Relaxed structures from a DFT study of these cases:
- (cyclopentadienyl)trimethoxohafnium adsorbed on a full inhibitor layer of bis(dimethylamino)dimethylsilane (bound by SiMe2(NMe2)2 → SiC4H12N* + C2H6N*; 1.3 per nm²) on bare W(110)
- the reaction HfCp(OMe)3 → C8H13HfO3* + H* (by C-H scission; HfCp(OMe)3 = (cyclopentadienyl)trimethoxohafnium) at a full inhibitor layer of bis(dimethylamino)dimethylsilane (bound by SiMe2(NMe2)2 → SiC4H12N* + C2H6N*; 1.3 per nm²) on bare W(110)
- the reaction [C2H6N]* + HfCp(OMe)3 → OMe* + [C2H6N]Hf(C5H5)(OMe)2 (HfCp(OMe)3 = (cyclopentadienyl)trimethoxohafnium) at a full inhibitor layer of bis(dimethylamino)dimethylsilane (bound by SiMe2(NMe2)2 → SiC4H12N* + C2H6N*; 1.3 per nm²) on bare W(110)
- the reaction HfCp(OMe)3 → Hf(C5H5)(OMe)2* + OMe* (HfCp(OMe)3 = (cyclopentadienyl)trimethoxohafnium) at a full inhibitor layer of bis(dimethylamino)dimethylsilane (bound by SiMe2(NMe2)2 → SiC4H12N* + C2H6N*; 1.3 per nm²) on bare W(110)
- (cyclopentadienyl)trimethoxohafnium adsorbed on a full inhibitor layer of bis(dimethylamino)dimethylsilane (bound by SiMe2(NMe2)2 → SiC4H12N* + C2H6N*; 1.3 per nm²), less one molecule per cell, on bare W(110)
- the reaction HfCp(OMe)3 → C8H13HfO3* + H* (by C-H scission; HfCp(OMe)3 = (cyclopentadienyl)trimethoxohafnium) at a full inhibitor layer of bis(dimethylamino)dimethylsilane (bound by SiMe2(NMe2)2 → SiC4H12N* + C2H6N*; 1.3 per nm²), less one molecule per cell, on bare W(110)

They can include metastable forms and reference structures, such as a clean host or a free molecule. Learned potentials proposed many of the starting structures, and made any amorphous part.

A slab (C20H50HfN4O3Si2W84), relaxed in r2SCAN+rVV10 with the first 42 atoms held:
164
Lattice="12.9382 0 0 -5.9863 11.47 0 0 0 30" pbc="T T F"
W 3.862 0.273 6
W 11.586 0.819 6
W 6.373 1.365 6
W 1.159 1.912 6
W 8.883 2.458 6
W 3.669 3.004 6
W -1.545 3.55 6
W 6.179 4.096 6
W 0.965 4.643 6
W 8.69 5.189 6
W 3.476 5.735 6
W -1.738 6.281 6
W 5.986 6.827 6
W 0.772 7.374 6
W 8.497 7.92 6
W 3.283 8.466 6
W -1.931 9.012 6
W 5.793 9.558 6
W 0.579 10.104 6
W -4.635 10.651 6
W 3.09 11.197 6
W 0 0 8.235
W 7.724 0.546 8.235
W 2.51 1.092 8.235
W 10.235 1.639 8.235
W 5.021 2.185 8.235
W -0.193 2.731 8.235
W 7.531 3.277 8.235
W 2.317 3.823 8.235
W 10.042 4.37 8.235
W 4.828 4.916 8.235
W -0.386 5.462 8.235
W 7.338 6.008 8.235
W 2.124 6.554 8.235
W -3.09 7.101 8.235
W 4.635 7.647 8.235
W -0.579 8.193 8.235
W 7.145 8.739 8.235
W 1.931 9.285 8.235
W -3.283 9.832 8.235
W 4.441 10.378 8.235
W -0.772 10.924 8.235
W 3.871 0.271 10.448
W -1.543 3.55 10.449
W 11.574 0.797 10.472
W 6.38 1.38 10.498
W 1.151 1.931 10.464
W 8.874 2.443 10.479
W 3.668 2.993 10.481
W 6.183 4.099 10.491
W 0.972 4.643 10.476
W 8.688 5.197 10.484
W 3.47 5.717 10.479
W -1.728 6.298 10.474
W 5.988 6.835 10.461
W 0.787 7.383 10.461
W 8.484 7.91 10.475
W 3.299 8.479 10.469
W -1.933 9.004 10.472
W 5.79 9.557 10.471
W 0.572 10.108 10.472
W -4.639 10.649 10.464
W 3.074 11.191 10.489
W 2.505 1.088 12.635
W 10.236 1.633 12.593
W -0.2 2.695 12.6
W 10.095 4.374 12.579
W 4.788 4.919 12.59
W -0.358 5.455 12.583
W 2.109 6.581 12.613
W 4.644 7.634 12.595
W 7.163 8.712 12.623
W -3.309 9.859 12.597
W -0.796 10.93 12.583
W 6.954 11.459 12.615
W 7.726 0.578 12.74
W 5.005 2.203 12.698
W 7.496 3.313 12.707
W 7.421 6.02 12.706
W -3.04 7.09 12.723
W -0.602 8.225 12.727
W 1.9 9.279 12.657
W 2.293 3.834 12.805
W 4.465 10.377 12.779
N 7.618 4.687 14.452
N -1.81 7.667 14.479
H 9.78 4.612 14.686
H 7.666 1.402 14.783
H -0.994 5.73 14.792
Si 3.011 1.978 14.925
H 5.568 4.762 14.942
H -2.804 9.532 14.853
Si 2.517 10.325 14.887
H 5.601 2.425 14.974
N 4.369 10.353 15.045
H 0.27 2.629 15.081
N 2.157 3.618 15.092
H 4.377 8.24 15.219
H 10.651 0.96 15.334
C 8.837 4.689 15.266
C 6.54 4.88 15.43
C -1.221 6.648 15.358
C -2.3 8.713 15.389
H 5.958 9.014 15.438
C 7.894 0.562 15.486
H 0.229 4.362 15.493
C 4.758 2.153 15.638
C 0.792 3.438 15.615
H 3.794 4.859 15.575
C 4.89 9.111 15.645
H 6.086 11.423 15.612
C 10.986 0.007 15.747
H 2.213 5.608 15.774
H 8.922 5.617 15.846
H -0.3 7.016 15.826
C 2.776 4.675 15.902
H 6.6 5.888 15.859
H -1.473 9.173 15.949
H 6.968 0.388 16.037
H 8.836 3.835 15.955
H 1.204 0.669 16.14
H 5.001 1.176 16.058
H -1.923 6.346 16.148
H -3.02 8.286 16.097
H 8.633 0.998 16.164
H 6.606 4.147 16.244
H 2.233 8.204 16.24
C 2.256 0.901 16.3
H -3.181 11.427 16.311
H 4.767 2.891 16.446
H 0.861 9.299 16.4
C 1.952 9.252 16.353
H 7.952 9.449 16.385
H 0.816 3.169 16.679
H 4.729 9.114 16.731
H 4.773 11.44 16.824
H 2.773 4.406 16.968
H 4.62 6.651 17.144
H 2.376 1.375 17.284
H 2.351 9.63 17.302
C 7.835 9.287 17.462
O 7.662 7.926 17.739
H 6.973 9.878 17.799
H 7.477 3.062 18.023
H -4.209 9.674 17.964
C 4.775 6.496 18.201
H 9.202 3.287 18.36
H 5.079 4.295 18.351
O 8.055 4.976 18.535
C 8.194 3.595 18.662
C 5.011 5.257 18.839
H 4.655 8.566 19.027
Hf 7.141 6.603 19.052
C 4.799 7.508 19.195
H 8.037 3.267 19.696
C 5.184 5.499 20.222
C 5.047 6.89 20.441
O 8.051 7.17 20.646
H 5.399 4.755 20.976
H 5.142 7.395 21.39
C 8.252 7.461 21.991
H -4.38 8.504 22.117
H 9.037 6.822 22.408
H 7.337 7.3 22.575

A slab (C20H50HfN4O3Si2W84), relaxed in r2SCAN+rVV10 with the first 42 atoms held:
164
Lattice="12.9382 0 0 -5.9863 11.47 0 0 0 30" pbc="T T F"
W 3.862 0.273 6
W 11.586 0.819 6
W 6.373 1.365 6
W 1.159 1.912 6
W 8.883 2.458 6
W 3.669 3.004 6
W -1.545 3.55 6
W 6.179 4.096 6
W 0.965 4.643 6
W 8.69 5.189 6
W 3.476 5.735 6
W -1.738 6.281 6
W 5.986 6.827 6
W 0.772 7.374 6
W 8.497 7.92 6
W 3.283 8.466 6
W -1.931 9.012 6
W 5.793 9.558 6
W 0.579 10.104 6
W -4.635 10.651 6
W 3.09 11.197 6
W 0 0 8.235
W 7.724 0.546 8.235
W 2.51 1.092 8.235
W 10.235 1.639 8.235
W 5.021 2.185 8.235
W -0.193 2.731 8.235
W 7.531 3.277 8.235
W 2.317 3.823 8.235
W 10.042 4.37 8.235
W 4.828 4.916 8.235
W -0.386 5.462 8.235
W 7.338 6.008 8.235
W 2.124 6.554 8.235
W -3.09 7.101 8.235
W 4.635 7.647 8.235
W -0.579 8.193 8.235
W 7.145 8.739 8.235
W 1.931 9.285 8.235
W -3.283 9.832 8.235
W 4.441 10.378 8.235
W -0.772 10.924 8.235
W 3.871 0.271 10.448
W -1.542 3.55 10.448
W 11.574 0.797 10.472
W 6.38 1.38 10.497
W 1.151 1.931 10.464
W 8.875 2.444 10.478
W 3.668 2.993 10.481
W 6.183 4.101 10.491
W 0.972 4.644 10.476
W 8.688 5.198 10.484
W 3.47 5.718 10.479
W -1.728 6.298 10.474
W 5.988 6.836 10.461
W 0.787 7.383 10.462
W 8.483 7.909 10.476
W 3.298 8.479 10.469
W -1.932 9.003 10.472
W 5.79 9.557 10.47
W 0.572 10.107 10.474
W -4.639 10.649 10.464
W 3.074 11.191 10.488
W 2.503 1.09 12.634
W 10.237 1.634 12.591
W -0.199 2.695 12.598
W 10.096 4.374 12.577
W 4.79 4.92 12.589
W -0.358 5.457 12.584
W 2.109 6.581 12.612
W 4.645 7.633 12.596
W 7.163 8.713 12.624
W -3.31 9.86 12.597
W -0.796 10.93 12.584
W 6.954 11.458 12.613
W 7.725 0.579 12.736
W 5.006 2.205 12.698
W 7.496 3.314 12.706
W 7.42 6.021 12.71
W -3.041 7.093 12.723
W -0.604 8.225 12.729
W 1.902 9.28 12.653
W 2.293 3.834 12.804
W 4.465 10.377 12.778
N 7.637 4.679 14.453
N -1.821 7.677 14.483
H 9.806 4.661 14.663
H 7.67 1.409 14.789
H -1.01 5.743 14.81
H -2.815 9.548 14.84
Si 3.012 1.988 14.921
Si 2.522 10.341 14.879
H 5.603 2.412 14.981
H 5.595 4.749 14.974
N 4.372 10.376 15.044
H 0.274 2.65 15.09
N 2.164 3.631 15.088
H 4.406 8.267 15.24
H 10.629 0.991 15.311
C 8.864 4.656 15.253
C 6.573 4.852 15.449
C -1.24 6.661 15.372
C -2.317 8.728 15.383
C 7.889 0.568 15.492
H 0.241 4.385 15.489
H 5.976 9.061 15.453
H 12.065 0.005 15.586
C 4.756 2.154 15.642
C 0.8 3.46 15.616
H 3.81 4.864 15.556
C 10.979 0.045 15.73
C 4.906 9.147 15.659
H 2.234 5.623 15.761
H -0.322 7.03 15.845
H 8.894 3.759 15.882
C 2.793 4.688 15.89
H 8.932 5.545 15.894
H 6.645 5.85 15.901
H -1.494 9.191 15.947
H 6.959 0.391 16.033
H 1.19 0.691 16.123
H 4.988 1.177 16.07
H -3.045 8.308 16.087
H 8.623 0.998 16.18
H 6.653 4.101 16.247
H -1.948 6.367 16.159
H 2.239 8.197 16.195
C 2.243 0.914 16.289
C 1.942 9.239 16.317
H 0.85 9.273 16.338
H -3.202 11.435 16.298
H 4.765 2.897 16.445
H -4.981 9.543 16.427
H 0.826 3.2 16.683
H 4.745 9.159 16.745
H 10.761 0.015 16.809
H 2.795 4.423 16.956
H 4.66 6.654 17.096
H 2.363 1.381 17.274
H 2.315 9.608 17.28
C 7.823 9.434 17.508
O 7.597 8.096 17.842
H 6.98 10.069 17.808
H -4.213 9.809 18.004
H 9.37 3.576 18.222
C 4.781 6.483 18.155
H 7.638 3.202 18.262
H 5.227 4.304 18.268
O 8.143 5.179 18.573
C 8.423 3.822 18.716
C 5.072 5.246 18.775
H 4.485 8.517 19.022
Hf 7.097 6.721 19.1
C 4.692 7.467 19.172
H 8.512 3.54 19.772
C 5.169 5.463 20.17
C 4.93 6.836 20.413
O 7.903 7.279 20.753
H 5.402 4.716 20.914
H 4.949 7.322 21.376
C 8.007 7.524 22.118
H 8.24 8.578 22.304
H 8.806 6.916 22.556
H 7.072 7.283 22.64

A slab (C20H50HfN4O3Si2W84), relaxed in r2SCAN+rVV10 with the first 42 atoms held:
164
Lattice="12.9382 0 0 -5.9863 11.47 0 0 0 30" pbc="T T F"
W 3.862 0.273 6
W 11.586 0.819 6
W 6.373 1.365 6
W 1.159 1.912 6
W 8.883 2.458 6
W 3.669 3.004 6
W -1.545 3.55 6
W 6.179 4.096 6
W 0.965 4.643 6
W 8.69 5.189 6
W 3.476 5.735 6
W -1.738 6.281 6
W 5.986 6.827 6
W 0.772 7.374 6
W 8.497 7.92 6
W 3.283 8.466 6
W -1.931 9.012 6
W 5.793 9.558 6
W 0.579 10.104 6
W -4.635 10.651 6
W 3.09 11.197 6
W 0 0 8.235
W 7.724 0.546 8.235
W 2.51 1.092 8.235
W 10.235 1.639 8.235
W 5.021 2.185 8.235
W -0.193 2.731 8.235
W 7.531 3.277 8.235
W 2.317 3.823 8.235
W 10.042 4.37 8.235
W 4.828 4.916 8.235
W -0.386 5.462 8.235
W 7.338 6.008 8.235
W 2.124 6.554 8.235
W -3.09 7.101 8.235
W 4.635 7.647 8.235
W -0.579 8.193 8.235
W 7.145 8.739 8.235
W 1.931 9.285 8.235
W -3.283 9.832 8.235
W 4.441 10.378 8.235
W -0.772 10.924 8.235
W -1.548 3.549 10.444
W 3.872 0.269 10.456
W 11.579 0.797 10.465
W 6.368 1.358 10.505
W 1.154 1.934 10.465
W 8.872 2.442 10.473
W 3.665 2.991 10.478
W 6.182 4.099 10.487
W 0.971 4.646 10.472
W 8.681 5.189 10.478
W 3.468 5.713 10.475
W -1.731 6.297 10.464
W 5.986 6.83 10.458
W 0.786 7.386 10.474
W 8.482 7.908 10.462
W 3.297 8.479 10.468
W -1.918 9.02 10.496
W 5.794 9.554 10.461
W 0.575 10.106 10.498
W -4.63 10.659 10.465
W 3.076 11.186 10.485
W 0.012 0.012 12.6
W 10.242 1.638 12.582
W -0.213 2.704 12.598
W 10.075 4.354 12.57
W 4.784 4.922 12.585
W -0.382 5.451 12.569
W 2.105 6.567 12.629
W 4.665 7.632 12.592
W 7.166 8.709 12.6
W -3.323 9.864 12.585
W 7.748 0.558 12.706
W 2.477 1.124 12.664
W 4.987 2.211 12.653
W 7.475 3.295 12.715
W 7.416 5.998 12.713
W -3.059 7.048 12.68
W 1.966 9.269 12.686
W 2.273 3.847 12.802
W -0.641 8.226 12.766
W 4.485 10.368 12.761
W -0.792 10.91 12.777
H 1.17 7.941 13.789
H 5.466 0.248 14.542
N 7.592 4.659 14.471
N -1.979 7.572 14.474
H 9.747 4.544 14.71
H 7.792 1.322 14.812
H -1.009 5.718 14.757
H -3.2 9.299 14.881
Si 2.722 10.317 14.899
C -1.121 10.759 14.905
Si 2.89 2.082 14.996
H 5.542 4.717 14.961
N 4.568 10.558 15.014
H 10.512 1.21 15.147
H 0.165 2.809 15.088
N 2.079 3.746 15.088
H 5.45 2.461 15.21
H -2.102 11.146 15.181
C 8.805 4.627 15.287
C -1.317 6.597 15.343
H 5.005 8.502 15.324
H 12.092 0.468 15.385
C 6.512 4.841 15.448
C -2.815 8.391 15.365
C 7.993 0.493 15.538
H 0.175 4.549 15.45
H 3.721 5.007 15.524
H 6.382 9.594 15.473
C 11.024 0.35 15.592
C 0.708 3.615 15.602
H 2.137 5.763 15.668
H -3.694 7.817 15.683
C 5.313 9.481 15.691
C 2.7 4.838 15.848
H -0.446 7.035 15.841
C 4.573 2.298 15.851
H 8.904 5.545 15.881
H 6.559 5.846 15.887
H 7.044 0.268 16.013
H 8.788 3.763 15.967
H 2.952 8.103 15.999
O -0.507 10.238 16.016
H -1.996 6.21 16.116
H 0.956 0.928 16.2
H 8.658 0.963 16.268
H 6.581 4.1 16.257
H -2.27 8.698 16.253
H 1.357 8.783 16.272
C 2.419 9.021 16.254
C 2.014 1.102 16.384
H 4.75 1.377 16.407
H 2.49 0.125 16.495
H 4.542 3.118 16.573
H 10.866 0.366 16.682
H 0.715 3.38 16.675
H 5.157 9.526 16.778
H 2.683 4.623 16.927
H 2.123 1.627 17.344
H 2.738 9.339 17.252
H 6.447 1.496 17.805
H 1.505 6.996 18.028
Hf -0.69 9.985 17.975
O -0.183 8.15 18.211
O -2.589 9.928 18.243
H -4.616 10.214 18.22
H -0.01 6.113 18.305
H 2.255 11.089 18.461
C 6.328 0.75 18.575
C 0.549 7.02 18.563
C -3.782 10.156 18.927
C 1.29 11.226 18.924
C 5.206 0.595 19.416
H 4.299 1.181 19.375
H -3.746 11.101 19.483
H 0.751 7.001 19.64
H -3.978 9.343 19.633
C 0.755 10.469 19.992
C -0.526 10.981 20.293
H 1.229 9.623 20.468
H -1.21 10.594 21.034

A slab (C20H50HfN4O3Si2W84), relaxed in r2SCAN+rVV10 with the first 42 atoms held:
164
Lattice="12.9382 0 0 -5.9863 11.47 0 0 0 30" pbc="T T F"
W 3.862 0.273 6
W 11.586 0.819 6
W 6.373 1.365 6
W 1.159 1.912 6
W 8.883 2.458 6
W 3.669 3.004 6
W -1.545 3.55 6
W 6.179 4.096 6
W 0.965 4.643 6
W 8.69 5.189 6
W 3.476 5.735 6
W -1.738 6.281 6
W 5.986 6.827 6
W 0.772 7.374 6
W 8.497 7.92 6
W 3.283 8.466 6
W -1.931 9.012 6
W 5.793 9.558 6
W 0.579 10.104 6
W -4.635 10.651 6
W 3.09 11.197 6
W 0 0 8.235
W 7.724 0.546 8.235
W 2.51 1.092 8.235
W 10.235 1.639 8.235
W 5.021 2.185 8.235
W -0.193 2.731 8.235
W 7.531 3.277 8.235
W 2.317 3.823 8.235
W 10.042 4.37 8.235
W 4.828 4.916 8.235
W -0.386 5.462 8.235
W 7.338 6.008 8.235
W 2.124 6.554 8.235
W -3.09 7.101 8.235
W 4.635 7.647 8.235
W -0.579 8.193 8.235
W 7.145 8.739 8.235
W 1.931 9.285 8.235
W -3.283 9.832 8.235
W 4.441 10.378 8.235
W -0.772 10.924 8.235
W -1.549 3.55 10.446
W 3.873 0.268 10.454
W 11.578 0.796 10.466
W 6.368 1.359 10.503
W 1.152 1.933 10.464
W 8.871 2.442 10.472
W 3.665 2.99 10.477
W 6.181 4.099 10.487
W 0.971 4.644 10.472
W 8.681 5.19 10.481
W 3.468 5.714 10.475
W -1.734 6.297 10.466
W 5.988 6.83 10.46
W 0.785 7.385 10.473
W 8.483 7.909 10.464
W 3.298 8.479 10.469
W -1.919 9.02 10.493
W 5.794 9.554 10.462
W 0.577 10.108 10.492
W -4.63 10.657 10.465
W 3.076 11.186 10.485
W 0.014 0.007 12.603
W 10.237 1.638 12.583
W -0.217 2.7 12.599
W 10.069 4.349 12.574
W 4.78 4.922 12.586
W -0.389 5.448 12.568
W 2.111 6.561 12.625
W 4.669 7.634 12.594
W 7.174 8.708 12.605
W -3.322 9.859 12.589
W 7.743 0.56 12.703
W 2.478 1.117 12.656
W 4.981 2.21 12.654
W 7.467 3.295 12.715
W 7.421 5.996 12.716
W -3.043 7.047 12.689
W 1.964 9.266 12.683
W 2.271 3.847 12.797
W -0.634 8.243 12.755
W 4.484 10.367 12.763
W -0.797 10.91 12.766
H 1.172 7.938 13.782
N 7.563 4.651 14.476
N -1.886 7.518 14.474
H 5.417 0.23 14.551
H 9.705 4.459 14.725
H -0.382 6.023 14.667
H 7.757 1.295 14.82
Si 2.712 10.302 14.9
C -1.175 10.738 14.89
Si 2.868 2.042 15
H 0.164 2.626 15.011
H 5.504 4.758 14.954
H -3.092 9.198 15.04
N 4.555 10.558 15.018
N 2.009 3.683 15.077
H 10.479 1.21 15.151
H 5.418 2.483 15.194
H -2.159 11.127 15.155
H 0.027 4.364 15.349
C 8.769 4.585 15.301
C -1.165 6.525 15.268
H 5 8.505 15.332
H 12.067 0.481 15.388
C 6.477 4.86 15.443
C -2.76 8.229 15.423
C 7.962 0.465 15.543
C 0.626 3.48 15.535
H 6.373 9.604 15.486
C 11 0.354 15.595
H 3.594 4.988 15.581
H -3.664 7.643 15.623
H 1.983 5.688 15.711
H -1.814 5.763 15.712
C 5.304 9.486 15.7
C 4.551 2.298 15.844
C 2.571 4.778 15.879
H 8.899 5.498 15.897
H 6.542 5.867 15.876
H 7.009 0.225 16.007
H 8.719 3.722 15.982
H 2.926 8.076 15.976
O -0.581 10.199 16.003
H -0.604 7.024 16.068
H 0.981 0.81 16.205
C 2.41 8.998 16.246
H 8.613 0.938 16.284
H 6.525 4.123 16.256
H 1.344 8.774 16.274
C 2.022 1.057 16.406
H 4.756 1.38 16.395
H -2.253 8.385 16.375
H 2.554 0.116 16.563
H 4.51 3.116 16.568
H 0.6 3.248 16.609
H 10.84 0.369 16.685
H 5.141 9.532 16.785
H 2.539 4.533 16.952
H 2.745 9.305 17.242
H 2.075 1.619 17.349
H 6.373 1.436 17.816
Hf -0.762 9.933 17.959
H 0.19 6.095 18.211
O -0.22 8.1 18.192
O -2.66 9.864 18.24
H 1.606 7.16 18.306
H -4.61 10.485 18.306
H 2.18 11.023 18.457
C 6.253 0.683 18.579
C 0.566 7.037 18.629
C 1.216 11.158 18.921
C -3.833 10.077 18.961
C 5.131 0.522 19.421
H 4.223 1.108 19.386
H -4.194 9.135 19.387
H 0.543 6.954 19.722
H -3.671 10.788 19.782
C 0.683 10.393 19.985
C -0.599 10.903 20.29
H 1.158 9.546 20.455
H -1.278 10.51 21.032

A slab (C12H36N4Si2W84), relaxed in r2SCAN+rVV10 with the first 42 atoms held:
138
Lattice="12.9382 0 0 -5.9863 11.47 0 0 0 25" pbc="T T F"
W 3.862 0.273 6
W 11.586 0.819 6
W 6.373 1.365 6
W 1.159 1.912 6
W 8.883 2.458 6
W 3.669 3.004 6
W -1.545 3.55 6
W 6.179 4.096 6
W 0.965 4.643 6
W 8.69 5.189 6
W 3.476 5.735 6
W -1.738 6.281 6
W 5.986 6.827 6
W 0.772 7.374 6
W 8.497 7.92 6
W 3.283 8.466 6
W -1.931 9.012 6
W 5.793 9.558 6
W 0.579 10.104 6
W -4.635 10.651 6
W 3.09 11.197 6
W 0 0 8.235
W 7.724 0.546 8.235
W 2.51 1.092 8.235
W 10.235 1.639 8.235
W 5.021 2.185 8.235
W -0.193 2.731 8.235
W 7.531 3.277 8.235
W 2.317 3.823 8.235
W 10.042 4.37 8.235
W 4.828 4.916 8.235
W -0.386 5.462 8.235
W 7.338 6.008 8.235
W 2.124 6.554 8.235
W -3.09 7.101 8.235
W 4.635 7.647 8.235
W -0.579 8.193 8.235
W 7.145 8.739 8.235
W 1.931 9.285 8.235
W -3.283 9.832 8.235
W 4.441 10.378 8.235
W -0.772 10.924 8.235
W 3.869 0.276 10.464
W 11.574 0.805 10.465
W 6.372 1.363 10.478
W 1.162 1.931 10.461
W 8.878 2.45 10.467
W 3.672 2.995 10.49
W -1.542 3.556 10.455
W 6.188 4.117 10.487
W 0.971 4.641 10.46
W 8.697 5.196 10.462
W 3.47 5.718 10.482
W -1.731 6.291 10.468
W 5.982 6.829 10.453
W 0.786 7.389 10.481
W 8.48 7.894 10.485
W 3.294 8.488 10.492
W -1.943 9.006 10.453
W 5.788 9.552 10.468
W 0.578 10.097 10.5
W -4.637 10.652 10.459
W 3.072 11.172 10.511
W 0.028 0.008 12.579
W 10.253 1.659 12.581
W -0.172 2.725 12.596
W 7.562 3.281 12.579
W 10.074 4.379 12.592
W 4.84 4.934 12.595
W -0.372 5.454 12.609
W 2.141 6.542 12.582
W -3.069 7.101 12.635
W 4.62 7.668 12.609
W 7.126 8.725 12.605
W -3.305 9.815 12.6
W -0.8 10.948 12.578
W 7.72 0.551 12.72
W 2.497 1.094 12.654
W 5.031 2.199 12.704
W -0.589 8.161 12.686
W 2.314 3.824 12.805
W 4.452 10.391 12.79
W 7.359 6.002 12.891
W 1.906 9.304 12.866
N 0.25 8.699 14.548
H 7.608 1.419 14.736
H -0.534 10.69 14.746
H 5.769 2.489 14.841
Si 3.152 2.1 14.889
N 7.429 5.817 14.879
H 10.465 1.513 14.996
H 8.145 3.83 14.976
H 1.128 6.848 15.042
Si 2.794 10.513 14.994
N 4.624 10.851 15.002
N 2.461 3.81 15.084
H 12.081 0.859 15.294
H 4.323 4.81 15.257
H 6.842 7.785 15.263
C -0.501 9.719 15.285
H 0.513 3.044 15.395
H 6.477 9.949 15.414
C 7.962 0.685 15.5
C 11.016 0.699 15.493
C 4.939 2.205 15.523
C 0.43 7.567 15.474
H 5.084 8.858 15.514
H -1.529 9.39 15.475
C 7.847 4.656 15.636
H 0.665 4.783 15.632
H 2.914 5.809 15.598
H -0.524 7.049 15.646
C 3.333 4.807 15.723
C 5.433 9.863 15.737
C 1.165 3.825 15.79
C 7.077 6.875 15.806
H 5.185 1.226 15.931
H 7.078 0.433 16.086
H 8.629 1.278 16.13
H 2.831 0.07 16.241
H 1.304 0.936 16.172
H -0.029 9.961 16.246
C 2.38 1.065 16.281
H 4.995 2.939 16.331
H 7.036 4.304 16.289
H 8.716 4.892 16.268
H 6.207 6.592 16.42
H 0.82 7.899 16.44
H 7.918 7.085 16.483
H 10.833 0.784 16.575
H 3.049 8.57 16.625
C 2.684 9.597 16.66
H 3.442 4.596 16.796
H 5.377 10.038 16.819
H 1.311 3.661 16.865
H 1.671 9.587 17.053
H 2.593 1.502 17.264
H 3.292 10.154 17.381

A slab (C20H50HfN4O3Si2W84), relaxed in r2SCAN+rVV10 with the first 42 atoms held:
164
Lattice="12.9382 0 0 -5.9863 11.47 0 0 0 30" pbc="T T F"
W 3.862 0.273 6
W 11.586 0.819 6
W 6.373 1.365 6
W 1.159 1.912 6
W 8.883 2.458 6
W 3.669 3.004 6
W -1.545 3.55 6
W 6.179 4.096 6
W 0.965 4.643 6
W 8.69 5.189 6
W 3.476 5.735 6
W -1.738 6.281 6
W 5.986 6.827 6
W 0.772 7.374 6
W 8.497 7.92 6
W 3.283 8.466 6
W -1.931 9.012 6
W 5.793 9.558 6
W 0.579 10.104 6
W -4.635 10.651 6
W 3.09 11.197 6
W 0 0 8.235
W 7.724 0.546 8.235
W 2.51 1.092 8.235
W 10.235 1.639 8.235
W 5.021 2.185 8.235
W -0.193 2.731 8.235
W 7.531 3.277 8.235
W 2.317 3.823 8.235
W 10.042 4.37 8.235
W 4.828 4.916 8.235
W -0.386 5.462 8.235
W 7.338 6.008 8.235
W 2.124 6.554 8.235
W -3.09 7.101 8.235
W 4.635 7.647 8.235
W -0.579 8.193 8.235
W 7.145 8.739 8.235
W 1.931 9.285 8.235
W -3.283 9.832 8.235
W 4.441 10.378 8.235
W -0.772 10.924 8.235
W 6.394 1.357 10.447
W 3.862 0.288 10.476
W 11.575 0.799 10.465
W 1.179 1.93 10.477
W 8.895 2.46 10.474
W 3.66 3 10.485
W -1.545 3.551 10.463
W 6.18 4.107 10.48
W 0.965 4.647 10.452
W 8.699 5.207 10.519
W 3.467 5.728 10.473
W -1.75 6.279 10.473
W 5.991 6.828 10.468
W 0.783 7.397 10.475
W 8.484 7.892 10.499
W 3.294 8.489 10.483
W -1.948 8.995 10.458
W 5.786 9.551 10.461
W 0.566 10.097 10.477
W -4.641 10.658 10.457
W 3.075 11.179 10.492
W 10.201 1.638 12.632
W -0.155 2.743 12.564
W 7.476 3.255 12.584
W 4.802 4.921 12.6
W -0.37 5.479 12.59
W 2.141 6.552 12.583
W 4.63 7.636 12.602
W -0.563 8.18 12.638
W 7.135 8.703 12.597
W -3.288 9.823 12.55
W -0.771 10.967 12.572
W -5.983 11.468 12.561
W 7.707 0.547 12.662
W 2.514 1.096 12.721
W 4.967 2.212 12.688
W 10.11 4.397 12.692
W 2.289 3.841 12.802
W 7.37 6.005 12.839
W -3.095 7.042 12.843
W 4.457 10.401 12.751
W 1.909 9.32 12.855
O 10.281 2.916 14.358
H 6.68 3.242 14.518
N 0.327 8.727 14.49
H -2.565 9.836 14.504
H -0.657 2.395 14.596
H 1.986 0.247 14.696
H -0.632 10.655 14.736
H 8.494 3.544 14.83
Si 3.688 2.353 14.899
O -2.84 7.833 14.888
H -4.287 9.333 14.884
H 7.621 1.179 14.99
N 7.229 5.248 14.989
H 1.285 6.914 14.99
H 4.56 8.203 15.009
N 4.662 10.31 14.986
C -1.448 3.043 15.055
C 7.475 3.818 15.104
H -1.123 4.078 15.075
H 6.21 8.883 15.088
C -3.225 9.161 15.112
Si 2.816 10.357 15.062
N 2.475 3.748 15.173
H 5.207 4.862 15.206
H 3.481 5.625 15.175
C -0.243 9.792 15.314
C 2.67 0.785 15.4
H 11 0.838 15.422
C 0.514 7.573 15.391
C 5.178 9.014 15.424
H 6.474 11.313 15.358
H 5.667 6.551 15.531
H -0.421 7.006 15.472
H 0.887 2.421 15.592
H 3.442 0.073 15.685
C 8.268 0.615 15.685
C 5.961 5.516 15.655
C 5.418 11.342 15.678
Hf 8.844 6.432 15.77
H 9.105 1.274 15.917
C 2.938 4.975 15.855
H -1.059 9.401 15.924
C 1.338 3.316 15.996
H 0.6 4.117 16.025
H 0.483 10.235 15.993
H 11.417 2.657 16.082
H 7.308 3.434 16.118
H -3.047 9.47 16.147
H 2.066 5.53 16.202
H 2.051 0.984 16.276
H 0.814 7.887 16.394
H 5.398 1.472 16.467
C 4.713 2.324 16.518
H -1.22 5.389 16.528
O 7.726 7.845 16.487
H 5.152 8.922 16.515
H 7.673 0.492 16.597
H 9.731 3.55 16.648
H 5.306 3.213 16.713
H 3.545 4.738 16.738
H 6.004 5.278 16.731
H 2.915 8.362 16.718
C 2.685 9.426 16.752
H 5.38 11.202 16.769
H 1.661 3.121 17.03
H 7.406 9.811 16.977
C 9.753 4.513 17.126
C -2.156 5.48 17.052
H 1.727 9.548 17.255
H 4.042 2.167 17.371
H 3.43 9.909 17.397
C 7.611 8.844 17.451
C -2.554 6.599 17.825
C 8.722 5.036 17.938
H -1.988 7.511 17.951
H -4.406 8.953 18.037
H 6.79 8.624 18.144
H 7.797 4.538 18.188
C 9.124 6.31 18.383
H 8.54 6.965 19.009
